Relaxed structures: amorphous SiO2/HfO2 with an oxide layer of 75% Th and 25% Li

Each slab has the added oxide between SiO2 below and HfO2 above. Learned potentials melted, quenched and relaxed it. DFT then relaxed only its middle, for up to 12 steps.

A slab (Hf24Li2O109Si24Th6), relaxed in r2SCAN:
165
Lattice="10.5 0 0 0 10.5 0 0 0 29" pbc="T T F"
O 7.506 3.908 5.022
O 5.923 6.235 5.212
O 10.264 2.8 5.299
Si 8.931 3.667 5.808
Si 6.281 4.722 5.783
O 3.517 6.931 5.84
O 1.143 0.468 5.929
O 2.437 2.69 5.936
O 4.933 3.802 5.855
O 5.306 8.948 5.853
O 4.754 1.205 6.147
O 9.44 5.187 6.118
Si 5.055 7.336 6.077
Si 0.943 2.064 6.215
O 1.452 8.335 6.335
Si 3.985 2.627 6.484
O 1.377 5.684 6.66
Si 2.263 7.018 6.844
Si 4.836 10.209 6.812
Si 1.723 9.815 6.914
O 8.547 2.899 7.191
O 3.308 9.922 7.239
O 6.855 5.044 7.272
Si 10.419 5.594 7.339
O 5.298 7.05 7.664
O 0.447 2.175 7.784
O 3.798 2.827 8.088
O 10.167 6.987 8.116
O 5.816 10.239 8.118
Si 6.586 6.3 8.257
O 7.691 7.498 8.322
O 1.031 9.946 8.336
Si 9.658 3 8.369
O 2.628 7.058 8.424
O 10.247 4.505 8.521
Si 9.047 7.333 9.235
Si 6.166 0.357 9.573
Si 3.827 2.261 9.598
Si 1.541 0.002 9.736
O 2.771 1.022 9.732
O 6.229 5.671 9.697
O 9.356 2.405 9.82
O 7.713 0.593 9.876
O 5.331 1.714 9.852
Si 2.668 7.487 10.012
O 9.603 8.548 10.067
O 2.049 9.002 10.306
O 8.661 6.19 10.391
O 4.201 7.538 10.617
O 5.612 9.797 10.648
O 0.326 0.443 10.729
O 3.474 3.402 10.668
Si 8.856 1.219 10.903
Si 7.14 6.066 10.979
O 1.958 6.464 11.04
O 6.694 7.578 11.437
Si 5.287 8.433 11.41
Th 0.102 8.922 11.953
O 8.793 10.355 12.005
O 8.31 2.246 12.101
O 6.81 5.027 12.14
Th 3.317 4.86 12.272
O 5.139 8.933 12.936
O 2.221 9.066 12.893
O 9.141 7.969 13.444
O 4.878 3.257 13.629
Th 7.465 3.532 13.647
Th 7.189 9.675 13.552
O 3.518 0.936 13.667
O 4.34 6.413 13.686
O 1.907 4.293 13.763
Si 2.406 10.282 13.916
O 0.954 0.464 14.083
O 8.871 5.302 14.136
Li 3.121 7.832 14.148
O 6.148 1.142 14.307
O 6.928 7.314 14.254
Si 4.658 1.837 14.369
Si 8.526 6.829 14.44
Si 5.536 6.593 14.746
O 8.661 0.462 14.943
O 6.153 5.175 15.208
O 2.839 9.44 15.265
O 10.394 2.683 15.689
Hf 10.428 0.742 15.802
Th 1.319 4.245 15.854
O 1.631 6.563 15.924
O 8.918 7.284 15.931
O 6.651 9.587 15.919
O 4.317 2.094 15.983
O 4.905 7.496 16
O 7.062 2.899 16.06
O 3.566 4.779 16.251
O 0.501 9.278 16.305
Hf 7.37 0.962 16.419
Hf 5.375 3.936 16.646
Si 2.185 9.661 16.76
Hf 0.041 7.32 16.973
O 1.769 0.745 17.08
Hf 3.46 6.554 17.233
O 3.778 9.983 17.445
Hf 5.604 8.991 17.527
O 9.102 0.856 17.58
O 10.021 5.268 17.596
O 2.07 8.305 17.747
O 5.409 5.526 17.876
O 6.192 0.426 18.043
Hf 3.664 1.462 18.019
O 2.51 3.093 18.241
O 5.251 2.821 18.379
O 2.11 5.9 18.522
O 4.322 7.693 18.773
O 6.831 8.057 18.81
O 10.089 7.903 18.865
Hf 9.327 4.587 19.326
O 8.016 2.846 19.392
Hf 9.537 1.347 19.544
O 0.156 3.039 19.566
Hf 5.815 6.467 19.567
Li 8.421 8.691 19.557
Hf 6.244 1.666 19.708
Hf 2.212 4.348 19.704
O 4.274 0.876 19.895
Th 1.416 8.154 19.886
O 7.621 5.539 20.084
O 0.469 10.408 20.134
O 7.765 0.322 20.185
O 4.036 5.243 20.232
O 0.509 5.494 20.252
O 2.344 1.629 21.809
O 5.845 1.633 21.809
O 9.345 1.628 21.81
O 2.343 6.877 21.793
O 5.841 6.88 21.793
O 9.347 6.877 21.796
O 2.344 4.347 21.994
O 9.348 4.347 21.992
O 5.846 4.352 21.996
O 2.344 9.602 22
O 5.846 9.605 22.004
O 9.344 9.601 22
Hf 0.594 0.216 22.292
Hf 4.094 0.216 22.291
Hf 7.596 0.217 22.294
Hf 0.597 5.464 22.275
Hf 4.094 5.463 22.275
Hf 7.598 5.463 22.273
Hf 2.345 2.879 23.392
Hf 5.846 2.881 23.391
Hf 9.347 2.881 23.391
Hf 2.343 8.123 23.382
Hf 5.844 8.123 23.382
Hf 9.344 8.125 23.384
O 7.593 6.829 23.746
O 0.598 1.582 23.768
O 4.096 1.581 23.767
O 7.596 1.584 23.768
O 0.595 4.026 23.81
O 4.094 4.024 23.808
O 7.598 4.026 23.806
O 0.598 6.827 23.752
O 4.093 6.826 23.75
O 0.592 9.269 23.814
O 4.093 9.267 23.812
O 7.595 9.269 23.815

A slab (Hf24Li2O109Si24Th6), relaxed in r2SCAN:
165
Lattice="10.5 0 0 0 10.5 0 0 0 29" pbc="T T F"
O 0.204 5.249 5.191
O 2.096 7.242 5.324
O 9.776 2.42 5.446
O 10 7.893 5.546
O 7.37 8.236 5.529
O 7.091 1.838 5.591
O 4.869 7.239 5.66
O 8.949 10.359 5.655
Si 0.604 6.722 5.811
Si 10.411 3.842 6.028
Si 8.625 1.405 6.077
Si 8.78 8.806 6.128
O 4.255 3.054 6.196
Si 3.409 7.758 6.169
O 3.461 9.398 6.193
Si 6.324 7.329 6.382
Si 5.748 2.313 6.479
O 1.421 3.504 6.611
O 7.015 5.874 6.571
O 9.135 4.276 6.941
O 5.224 0.851 7
Si 2.862 2.906 7.117
Si 3.783 0.12 7.224
O 2.651 1.291 7.187
O 6.499 3.457 7.351
Si 7.624 4.631 7.395
O 0.657 6.54 7.429
O 3.221 7.095 7.647
O 8.755 1.414 7.721
O 6.136 8.044 7.845
O 8.639 8.682 7.776
Si 1.826 6.92 8.47
O 3.176 3.6 8.576
Si 7.291 8.768 8.736
O 3.758 9.966 8.685
O 7.843 4.937 8.959
O 7.026 10.352 8.983
O 10.393 3.84 9.139
O 1.48 8.399 9.061
Si 7.826 1.255 9.156
O 6.605 2.319 9.566
Li 4.879 6.477 9.604
Si 9.382 4.95 9.723
O 2.439 5.925 9.676
Si 2.479 9.655 9.69
O 1.569 0.45 9.859
Si 3.058 4.371 9.976
O 10.097 6.366 10.027
O 7.546 8.065 10.158
O 4.7 4.389 10.264
O 8.863 1.292 10.375
Th 0.417 2.227 10.601
Si 5.696 3.105 10.675
O 2.152 3.657 11.042
O 2.748 8.896 11.077
O 9.122 4.26 11.215
O 5.301 7.201 11.172
O 4.725 1.982 11.355
Si 6.803 7.517 11.529
Th 0.845 7.612 11.551
O 6.662 3.745 11.787
O 7.686 6.239 12.036
Si 7.913 4.671 12.246
Li 3.909 7.884 12.199
O 10.309 9.216 12.616
O 4.94 10.114 12.672
Si 4.744 1.227 12.793
O 6.987 8.562 12.782
O 0.116 2.053 12.883
O 2.166 7.203 13.164
O 6.077 1.662 13.63
O 8.342 4.14 13.684
Si 5.769 9.129 13.704
O 3.472 1.472 13.766
Th 8.385 1.942 13.859
O 2.282 3.957 14.148
O 4.695 7.991 14.107
Si 10.438 9.626 14.176
Hf 1.463 2.085 14.387
O 1.244 10.499 14.515
O 9.066 10.285 14.749
O 0.193 8.187 14.986
O 6.302 9.868 15.055
Th 2.779 7.826 15.237
O 4.837 3.544 15.294
Si 3.327 4.07 15.374
O 10.226 2.427 15.53
Th 5.007 1.397 15.877
O 7.516 2.091 15.924
O 3.299 5.53 16.138
O 2.678 2.678 16.2
O 3.504 9.953 16.227
O 8.669 7.011 16.312
Si 10.239 7.399 16.372
O 0.94 6.407 16.623
Th 7.898 9.586 16.82
Hf 9.024 2.585 17.103
O 10.207 8.556 17.542
O 6.306 0.447 17.62
O 2.688 7.901 17.646
O 9.145 0.678 17.744
O 9.077 4.514 17.689
O 6.391 4.687 17.765
O 6.685 7.857 17.867
O 1.288 0.825 17.957
O 1.175 4.242 18.014
Hf 7.769 6.053 17.968
Hf 2.548 5.877 18.122
Hf 2.77 9.866 18.108
O 3.924 1.276 18.32
Hf 2.333 2.582 18.264
O 3.66 4.05 18.613
O 4.228 6.37 19.235
O 9.493 2.629 19.27
Hf 5.412 4.496 19.43
Hf 10.318 4.517 19.425
O 9.286 6.355 19.37
O 4.249 9.496 19.39
Hf 5.566 0.717 19.461
Hf 10.381 0.763 19.476
Hf 5.503 7.911 19.517
Hf 10.45 8.06 19.558
O 1.335 6.161 19.828
O 6.243 2.616 19.883
O 6.706 6.121 19.943
O 1.432 9.549 19.853
O 9.329 9.587 19.852
O 1.43 2.498 20.037
O 6.667 9.614 20.027
O 0.204 0.862 21.608
O 5.453 0.861 21.61
O 0.203 4.36 21.606
O 5.453 4.361 21.611
O 0.202 7.866 21.608
O 5.453 7.86 21.607
O 2.732 0.865 21.803
O 7.982 0.858 21.808
O 2.731 4.364 21.805
O 7.98 4.357 21.805
O 2.731 7.866 21.8
O 7.981 7.862 21.806
Hf 1.617 2.614 22.091
Hf 6.866 2.608 22.094
Hf 1.617 6.115 22.088
Hf 6.867 6.109 22.093
Hf 1.614 9.615 22.089
Hf 6.866 9.61 22.094
Hf 4.2 0.862 23.194
Hf 9.454 0.86 23.196
Hf 4.203 4.363 23.196
Hf 9.454 4.359 23.192
Hf 4.201 7.863 23.191
Hf 9.453 7.862 23.194
O 0.248 2.614 23.564
O 3.055 2.614 23.62
O 5.497 2.61 23.568
O 8.307 2.611 23.621
O 0.249 6.114 23.561
O 3.057 6.115 23.615
O 5.499 6.114 23.567
O 8.309 6.109 23.616
O 0.245 9.615 23.564
O 3.05 9.614 23.619
O 5.492 9.61 23.562
O 8.302 9.611 23.627

A slab (Hf24Li2O109Si24Th6), relaxed in r2SCAN:
165
Lattice="10.5 0 0 0 10.5 0 0 0 29" pbc="T T F"
O 7.592 0.254 5.196
O 5.003 0.852 5.186
O 8.409 8.034 5.201
O 10.147 10.115 5.422
O 2.281 0.068 5.472
O 4.732 4.597 5.636
O 7.334 5.437 5.573
O 6.743 2.852 5.742
Si 8.635 9.6 5.723
Si 6.46 1.243 5.856
O 3.147 2.494 5.939
O 2.041 4.934 5.91
Si 3.574 0.929 5.984
O 9.927 5.965 6.006
Si 8.407 6.592 6.032
Si 6.264 4.363 6.191
Si 3.355 4.049 6.324
Si 0.918 10.482 6.37
Si 0.693 5.272 6.777
O 0.814 1.424 7.093
O 8.428 9.501 7.333
O 6.341 0.931 7.449
O 0.218 3.897 7.442
O 3.861 0.274 7.46
O 7.872 6.981 7.524
O 5.873 8.886 7.64
O 0.94 9.397 7.574
O 6.105 4.55 7.823
O 3.555 4.084 7.95
O 1.153 6.205 8.005
Si 7.405 8.448 8.028
Si 5.293 10.36 8.101
Si 0.314 2.493 8.183
O 9.287 2.164 8.576
Si 4.897 4.13 8.863
Si 0.275 9.453 9.06
O 10.38 7.941 9.403
O 9.45 10.274 9.372
O 5.168 2.668 9.53
Si 1.054 6.832 9.463
O 7.425 8.465 9.631
O 1.103 2.479 9.653
O 5.187 10.319 9.665
Si 8.962 1.213 9.84
O 2.46 7.611 9.855
O 4.933 5.176 10.109
O 1.438 10.018 10.055
O 7.42 1.353 10.239
O 0.523 5.768 10.528
Si 6.17 2.248 10.739
Si 2.277 8.906 10.874
O 9.8 1.427 11.219
Si 7.319 8.098 11.195
Si 5.048 10.18 11.247
Si 0.714 2.303 11.29
O 6.757 3.686 11.308
Si 6 5.187 11.346
O 6.946 6.496 11.263
O 3.567 9.622 11.516
O 5.397 1.208 11.761
O 6.063 9.042 11.848
O 0.068 3.701 11.857
Si 0.312 5.271 12.047
O 1.321 8.262 11.999
O 8.572 8.566 12.04
O 1.659 1.872 12.484
O 5.296 5.181 12.788
O 1.748 5.704 12.799
Li 8.606 3.655 13.01
O 9.553 5.652 12.975
Si 1.808 7.315 13.23
Th 8.946 10.232 13.603
O 3.144 7.929 13.825
O 9.024 2.059 13.963
Li 3.054 4.657 14.156
O 0.525 10.321 14.23
Si 5.979 5.051 14.298
O 7.038 3.822 14.412
O 0.662 7.462 14.351
O 6.735 6.442 14.647
O 6.949 0.448 14.691
Th 0.847 2.099 14.909
O 8.166 8.578 14.942
Th 9.151 6.548 15.073
Th 5.748 8.752 15.064
O 4.668 4.802 15.168
Hf 7.548 2.122 15.531
O 4.186 10.322 15.504
O 2.285 3.659 15.605
Th 1.97 9.117 15.664
O 9.489 4.36 16.033
O 4.156 7.726 16.113
O 9.273 1.087 16.238
O 1.735 0.718 16.315
O 5.591 2.176 16.613
O 10.42 7.878 16.703
Th 3.988 4.197 17.169
Hf 4.485 0.644 17.315
O 5.797 9.313 17.482
O 7.938 2.542 17.816
O 5.476 5.995 17.804
O 8.151 6.087 17.822
O 2.825 6.152 17.857
O 3.064 9.403 17.909
O 3.256 2.174 18.027
Hf 9.268 4.238 17.982
Hf 4.337 7.643 18.089
Hf 9.392 0.901 18.201
O 8.569 9.471 18.194
Hf 9.521 7.577 18.42
O 0.081 2.747 18.477
O 0.024 5.618 18.704
O 0.608 0.377 19.077
O 5.718 0.749 19.137
Hf 1.837 2.248 19.419
O 5.591 4.06 19.368
Hf 6.738 5.912 19.389
Hf 6.887 9.473 19.357
Hf 6.73 2.485 19.517
Hf 1.754 6.069 19.505
O 5.75 7.783 19.604
O 0.597 7.925 19.566
Hf 1.924 9.465 19.557
O 2.521 4.164 19.824
O 8.195 0.826 19.938
O 8.147 4.227 19.882
O 8.172 7.643 20.002
O 3.088 7.681 19.959
O 2.958 0.659 20.072
O 1.757 2.448 21.605
O 7.005 2.452 21.616
O 1.754 5.952 21.609
O 7.001 5.954 21.622
O 1.752 9.443 21.605
O 7 9.447 21.618
O 4.286 2.447 21.806
O 9.533 2.449 21.81
O 4.284 5.948 21.803
O 9.53 5.949 21.81
O 4.281 9.445 21.811
O 9.529 9.445 21.814
Hf 3.172 0.696 22.088
Hf 8.42 0.697 22.099
Hf 3.17 4.197 22.087
Hf 8.418 4.198 22.102
Hf 3.167 7.696 22.09
Hf 8.414 7.697 22.104
Hf 0.51 2.445 23.193
Hf 5.755 2.446 23.2
Hf 0.505 5.946 23.195
Hf 5.75 5.947 23.203
Hf 0.509 9.443 23.195
Hf 5.754 9.445 23.203
O 1.803 0.694 23.559
O 4.608 0.698 23.622
O 7.05 0.699 23.571
O 9.863 0.697 23.622
O 1.803 4.193 23.562
O 4.607 4.199 23.619
O 7.05 4.194 23.577
O 9.862 4.199 23.624
O 1.803 7.699 23.569
O 4.607 7.693 23.622
O 7.05 7.701 23.582
O 9.861 7.694 23.626

A slab (Hf24Li2O109Si24Th6), relaxed in r2SCAN:
165
Lattice="10.5 0 0 0 10.5 0 0 0 29" pbc="T T F"
O 1.678 7.81 5.209
O 2.26 10.498 5.442
O 1.025 2.388 5.652
O 1.518 5.007 5.707
O 9.948 6.637 5.674
O 4.038 8.484 5.861
O 7.526 5.428 5.98
Si 1.042 6.544 5.991
Si 2.509 8.99 5.967
Si 2.102 1.363 6.317
O 3.497 2.172 6.307
O 5.216 6.1 6.342
O 5.747 3.474 6.382
Si 0.705 3.779 6.427
O 9.637 4.157 6.4
O 5.687 0.768 6.467
Si 9.001 5.64 6.529
Si 6.244 4.941 6.828
Si 4.978 2.168 6.922
Si 4.938 7.596 6.87
O 6.199 8.6 7.142
O 2.074 9.091 7.52
O 1.365 6.654 7.59
Si 6.011 10.142 7.608
O 1.629 1.094 7.866
O 0.963 3.523 8.029
O 8.922 6.267 8.021
O 4.189 7.248 8.238
O 7.383 0.137 8.276
O 9.574 1.588 8.325
O 6.573 4.87 8.435
Si 1.471 7.997 8.515
O 4.911 2.234 8.565
O 4.709 10.22 8.634
Si 0.591 2.062 8.669
O 10.448 8.305 8.942
Si 8.236 1.189 9.144
Si 9.407 7.091 9.32
O 7.484 2.566 9.396
Si 4.581 1.017 9.603
Si 6.874 3.997 9.784
Si 3.83 7.285 9.821
O 2.308 7.814 9.862
O 8.104 7.79 10.054
O 3.153 0.982 10.337
O 0.851 2.197 10.252
O 3.942 5.781 10.305
O 8.736 0.379 10.448
O 10.039 6.122 10.482
O 5.518 3.78 10.623
O 5.682 0.988 10.787
O 7.936 4.715 10.755
O 4.651 8.2 10.871
Si 1.765 1.168 11.109
O 0.85 10.336 11.195
Si 4.518 4.778 11.414
Si 9.159 5.323 11.641
Si 8.09 8.015 11.649
Si 9.77 10.492 11.614
O 3.179 4.003 11.931
O 9.336 8.975 12.11
O 6.737 8.57 12.283
Si 5.526 0.972 12.407
Si 5.101 8.591 12.374
O 8.415 6.629 12.474
O 2.025 1.776 12.599
O 5.31 5.427 12.63
O 9.831 4.437 12.747
O 4.616 10.13 12.697
O 9.661 1.011 12.816
O 4.675 2.212 12.998
O 6.92 0.972 13.134
Si 3.183 2.847 13.056
Li 10.429 2.725 13.185
O 4.66 7.847 13.71
O 1.539 7.122 13.814
Hf 8.376 0.946 14.477
O 2.952 3.372 14.537
Th 6.38 6.086 14.483
Th 10.19 8.1 14.503
O 1.003 9.874 14.815
O 9.793 2.329 15.038
O 7.202 4.07 14.978
O 8.468 9.56 14.988
Th 3.135 9.504 15.132
Th 2.359 5.683 15.26
O 4.248 0.86 15.434
O 8.585 6.313 15.545
Hf 9.155 4.223 15.784
O 4.624 5.252 15.787
O 0.693 4.27 15.916
O 7.201 1.551 15.983
Th 5.097 2.77 16.009
Li 6.909 9.293 16.092
O 3.556 7.63 16.205
O 0.763 7.219 16.268
O 6.318 7.454 16.378
Th 0.952 1.923 16.857
O 2.298 0.029 17.286
O 9.063 3.02 17.407
O 3.077 3.107 17.486
O 6.416 5.135 17.605
Hf 4.711 6.707 17.607
O 6.512 10.202 17.633
O 9.64 0.477 17.676
O 9.543 5.405 17.715
Hf 7.818 6.65 17.693
O 2.538 5.849 17.809
Hf 7.716 1.37 17.988
O 5.902 2.495 18.132
Hf 0.601 6.79 18.157
O 9.259 7.979 18.272
O 4.083 8.365 18.697
O 0.851 3.021 18.848
O 6.391 7.472 18.88
Hf 2.567 4.251 19.046
O 1.117 8.411 19.132
Hf 2.663 9.799 19.111
Hf 9.577 3.983 19.242
Hf 9.842 9.693 19.209
Hf 6.343 4.07 19.297
Hf 5.901 9.366 19.256
O 4.466 5.087 19.523
O 7.97 2.761 19.609
O 4.391 0.214 19.744
O 0.833 5.405 19.717
O 7.96 5.396 19.697
O 7.925 10.471 19.696
O 0.953 0.336 19.754
O 2.672 4.226 21.371
O 6.174 4.226 21.372
O 9.674 4.228 21.374
O 2.674 9.476 21.36
O 6.171 9.479 21.361
O 9.674 9.481 21.359
O 2.672 1.502 21.555
O 6.173 1.503 21.558
O 9.673 1.507 21.556
O 2.674 6.75 21.566
O 6.174 6.751 21.564
O 9.674 6.753 21.554
Hf 0.922 0.388 21.842
Hf 4.422 0.386 21.84
Hf 7.923 0.389 21.841
Hf 0.922 5.636 21.855
Hf 4.423 5.636 21.856
Hf 7.924 5.635 21.856
Hf 2.674 8.225 22.947
Hf 6.174 8.225 22.947
Hf 9.674 8.223 22.941
Hf 2.673 2.968 22.95
Hf 6.173 2.968 22.953
Hf 9.673 2.969 22.954
O 0.924 4.262 23.327
O 4.422 4.261 23.325
O 7.922 4.261 23.329
O 0.922 9.514 23.313
O 4.421 9.515 23.314
O 7.92 9.514 23.31
O 0.923 1.819 23.373
O 4.421 1.82 23.371
O 7.923 1.819 23.375
O 0.918 7.074 23.376
O 4.424 7.075 23.379
O 7.927 7.075 23.376

A slab (Hf24Li2O109Si24Th6), relaxed in r2SCAN:
165
Lattice="10.5 0 0 0 10.5 0 0 0 29" pbc="T T F"
O 0.426 2.668 5.11
O 3.056 2.138 5.232
O 5.72 2.302 5.175
O 8.345 2.953 5.262
O 6.562 4.777 5.74
Si 6.883 3.196 5.87
Si 4.426 1.811 6.023
Si 9.728 3.36 5.97
Si 1.737 2.535 6.066
O 10.031 4.957 6.096
O 4.343 6.039 6.065
O 3.531 8.483 6.143
O 1.696 6.511 6.244
O 4.562 0.267 6.399
Si 3.181 6.99 6.645
O 1.871 3.975 6.834
Si 5.746 5.693 6.789
Si 0.891 5.282 6.936
O 1.403 1.349 7.142
O 6.633 6.939 7.277
Si 4.098 9.515 7.266
O 4.299 2.592 7.446
O 6.863 2.815 7.465
O 9.836 2.84 7.525
O 9.449 0.381 7.999
Si 0.095 1.511 8.097
O 5.412 4.876 8.151
O 5.341 8.984 8.155
Si 5.512 3.273 8.265
O 3.284 7.019 8.28
O 7.892 8.933 8.327
O 2.936 9.624 8.418
O 0.522 5.616 8.474
Si 6.588 8.017 8.482
Si 8.528 10.177 9.115
Si 2.788 8.217 9.288
O 0.465 1.748 9.644
O 7.47 0.773 9.68
O 5.581 2.698 9.744
O 1.362 7.678 9.808
Si 0.971 6.063 9.968
O 6.525 7.422 9.985
O 9.418 9.55 10.342
O 2.315 5.133 10.385
Si 6.745 1.924 10.574
O 3.685 8.375 10.613
O 7.791 3.092 11.048
O 10.351 5.92 11.053
Si 0.72 1.894 11.214
Li 9.364 7.385 11.267
O 2.163 2.607 11.432
Si 6.442 7.55 11.61
Si 2.52 4.212 11.689
O 5.946 1.354 11.821
O 0.586 0.437 11.915
Si 9.71 10.015 11.885
Li 4.077 1.721 11.955
O 10.178 2.833 12.007
O 5.711 8.995 12.045
Si 4.061 8.966 12.054
O 3.994 4.052 12.333
O 8.406 0.198 12.434
Si 8.66 3.264 12.385
O 5.627 6.432 12.428
O 7.866 7.511 12.355
O 3.545 10.458 12.405
O 10.183 8.676 12.678
O 1.555 4.841 12.829
O 8.993 4.78 12.993
O 3.489 8.146 13.34
Si 0.073 4.959 13.493
O 7.997 2.584 13.675
Th 6.621 0.54 13.792
Si 4.464 3.636 13.889
O 4.422 2.016 14.002
O 0.146 6.462 14.1
O 5.879 4.324 14.227
Th 7.017 6.255 14.243
Si 10.384 8.087 14.176
Th 2.742 10.388 14.563
O 1.287 8.652 14.739
O 0.217 3.947 14.774
O 3.244 4.267 14.827
Th 2.866 6.697 14.992
O 8.483 0.542 15.097
O 6.783 8.887 15.21
O 9.245 8.308 15.277
O 1.653 1.575 15.423
O 5.07 6.759 15.472
O 4.764 10.413 15.659
Th 8.646 2.824 15.947
O 6.527 1.996 16.078
Hf 1.828 3.378 16.082
O 8.269 5.491 16.065
O 3.269 8.495 16.215
Hf 8.396 9.677 16.445
Hf 5.286 8.454 16.526
Hf 5.106 1.238 17.143
O 2.519 5.443 17.077
O 9.277 0.925 17.345
O 3.486 2.686 17.258
O 0.129 3.468 17.34
O 6.853 7.494 17.714
O 6.505 10.008 17.689
O 7.424 3.918 17.828
Hf 8.101 5.877 18.02
O 9.861 9.056 18.06
O 3.439 0.249 18.29
O 10.078 5.969 18.491
O 4.3 7.597 18.522
Hf 3.134 5.916 18.866
Hf 10.042 0.519 19.101
O 5.496 1.962 19.055
Hf 10.324 3.853 19.272
O 0.957 2.031 19.383
O 1.843 7.38 19.424
Hf 6.851 8.811 19.402
Hf 3.17 9.091 19.351
Th 3.182 2.431 19.452
Hf 7.121 3.019 19.547
Hf 10.301 7.78 19.497
O 8.87 2.188 19.587
O 8.307 7.377 19.72
O 4.532 4.679 19.77
O 1.64 4.606 19.858
O 1.223 9.872 19.909
O 8.383 4.69 19.955
O 5.024 9.666 20.038
O 8.354 10.082 19.953
O 3.18 3.442 21.566
O 6.687 3.439 21.569
O 10.178 3.441 21.569
O 3.179 8.694 21.559
O 6.683 8.688 21.561
O 10.177 8.693 21.558
O 3.181 0.72 21.755
O 6.68 0.716 21.75
O 10.177 0.72 21.753
O 3.177 5.966 21.762
O 6.68 5.966 21.761
O 10.175 5.967 21.761
Hf 1.427 10.105 22.039
Hf 4.929 10.103 22.043
Hf 8.428 10.099 22.039
Hf 8.428 4.849 22.056
Hf 1.425 4.852 22.052
Hf 4.928 4.854 22.053
Hf 3.18 2.188 23.148
Hf 6.681 2.181 23.148
Hf 10.177 2.184 23.148
Hf 3.176 7.442 23.145
Hf 6.678 7.439 23.148
Hf 10.176 7.441 23.145
O 1.43 3.479 23.523
O 4.927 3.48 23.523
O 8.429 3.476 23.531
O 1.425 8.733 23.511
O 4.924 8.734 23.517
O 8.428 8.731 23.517
O 1.428 1.038 23.567
O 4.933 1.038 23.571
O 8.427 1.033 23.569
O 1.425 6.292 23.576
O 4.928 6.294 23.575
O 8.426 6.29 23.578

A slab (Hf24Li2O109Si24Th6), relaxed in r2SCAN:
165
Lattice="10.5 0 0 0 10.5 0 0 0 29" pbc="T T F"
O 8.34 2.939 5.01
O 9.342 5.638 5.249
O 2.795 9.296 5.44
O 4.373 0.968 5.598
O 0.444 3.66 5.608
O 0.24 7.899 5.573
Si 9.357 4.074 5.696
O 2.63 5.498 5.714
O 7.881 7.636 5.97
O 5.598 9.187 6.02
O 5.832 3.13 6.138
Si 9.432 7.019 6.117
Si 4.148 9.952 6.145
O 2.979 3.093 6.214
Si 1.805 4.212 6.339
O 5.072 6.774 6.307
Si 1.552 8.604 6.312
Si 4.413 2.364 6.446
Si 7.42 2.819 6.418
Si 6.339 7.835 6.584
Si 3.541 6.37 6.762
O 8.438 3.956 7.094
O 2.469 7.542 7.177
O 0.802 9.751 7.176
O 7.462 1.465 7.351
O 9.897 6.681 7.657
O 3.784 10.035 7.737
O 1.189 4.68 7.796
O 4.423 2.023 8.034
O 3.766 5.393 8.037
O 6.7 7.83 8.162
Si 0.62 0.262 8.415
O 9.77 1.144 8.402
O 1.883 1.278 8.416
Si 3.447 0.871 8.599
Si 0.252 5.694 8.657
Si 8.202 1.289 8.806
O 7.767 10.206 9.269
Si 2.869 5.314 9.423
O 1.548 6.316 9.495
Si 7.212 8.638 9.51
O 9.672 5.143 9.675
O 7.825 2.506 9.781
O 2.316 3.805 9.792
O 8.423 7.59 10.038
O 0.664 10.184 9.969
O 3.715 0.41 10.134
O 3.919 5.565 10.64
Si 8.752 6.096 10.622
O 6.144 8.573 10.681
O 5.578 3.444 10.888
O 7.528 5.073 10.918
Si 7.193 3.437 10.996
O 0.958 2.12 11.345
Si 1.87 3.465 11.31
Si 0.796 0.476 11.408
Si 4.49 4.383 11.649
Si 3.754 10.4 11.683
O 9.611 6.498 11.929
O 0.989 4.633 11.956
Li 9.277 8.928 11.959
O 3.267 3.398 12.127
O 2.148 10.475 12.178
O 10.037 0.216 12.347
O 7.75 2.792 12.349
O 3.946 8.87 12.252
O 4.774 0.81 12.5
Th 5.89 7.659 12.78
O 5.101 5.226 12.851
Si 0.171 5.689 12.899
O 7.938 8.674 13.127
O 1.111 6.84 13.514
Th 9.423 2.273 13.706
O 9.779 4.7 13.826
Th 2.46 8.529 14.207
O 6.796 6.207 14.42
O 4.105 7.102 14.441
Th 5.356 1.103 14.618
O 6.068 9.233 14.646
Si 7.745 9.274 14.637
O 7.906 0.45 14.716
O 4.787 3.247 14.865
Hf 4.995 5.254 14.977
O 3.207 0.305 15.12
O 8.202 3.099 15.32
O 10.225 1.272 15.639
O 8.64 8.413 15.678
Th 8.407 5.521 15.81
O 1.216 9.158 15.912
O 0.1 5.748 16.114
O 1.815 2.897 16.342
Hf 1.637 0.838 16.422
Li 3.656 3.205 16.372
O 3.52 5.151 16.52
Hf 8.403 1.498 16.711
O 6.197 5.112 16.666
O 6.282 1.472 16.801
Hf 1.559 4.855 16.989
Th 10.306 8.45 17.605
O 8.574 10.297 17.837
O 9.069 2.943 17.915
O 8.734 6.711 17.884
O 2.977 0.928 18.003
O 4.942 9.674 17.971
O 0.69 0.049 18.095
O 1.572 6.597 18.149
O 4.356 3.201 18.343
Hf 5.049 5.13 18.29
Hf 5.059 1.15 18.394
O 4.4 7.099 18.421
O 1.208 4.014 18.827
Si 5.128 8.477 18.995
O 6.499 5.429 19.497
O 6.648 8.339 19.512
Hf 9.966 3.142 19.622
Hf 2.035 0.116 19.685
O 6.423 0.87 19.694
Hf 8.039 6.623 19.739
Hf 2.643 7.07 19.715
O 1.455 8.664 19.678
Hf 2.806 3.155 19.784
Hf 8.007 10.248 19.769
O 1.186 1.881 20.095
O 3.566 5.087 20.069
O 9.138 8.471 20.119
O 9.307 5.001 20.23
O 4.023 8.637 20.228
O 3.798 1.406 20.252
O 9.15 1.389 20.259
O 2.668 3.269 21.887
O 7.92 3.268 21.877
O 2.67 6.768 21.889
O 7.921 6.768 21.877
O 2.668 10.27 21.888
O 7.919 10.27 21.878
O 5.194 3.264 22.083
O 10.447 3.265 22.078
O 5.195 6.763 22.081
O 10.448 6.766 22.076
O 5.194 10.264 22.083
O 10.446 10.264 22.079
Hf 4.081 1.515 22.375
Hf 9.333 1.515 22.363
Hf 4.081 5.014 22.374
Hf 9.333 5.015 22.362
Hf 4.082 8.514 22.373
Hf 9.334 8.514 22.362
Hf 1.416 3.264 23.47
Hf 6.67 3.263 23.464
Hf 1.416 6.764 23.47
Hf 6.67 6.763 23.464
Hf 1.416 10.263 23.471
Hf 6.67 10.263 23.465
O 2.711 1.518 23.847
O 7.963 1.517 23.835
O 2.71 5.014 23.846
O 7.963 5.016 23.833
O 2.711 8.517 23.844
O 7.962 8.516 23.832
O 0.27 1.514 23.89
O 5.524 1.513 23.896
O 0.269 5.015 23.892
O 5.523 5.014 23.895
O 0.269 8.513 23.892
O 5.523 8.513 23.895
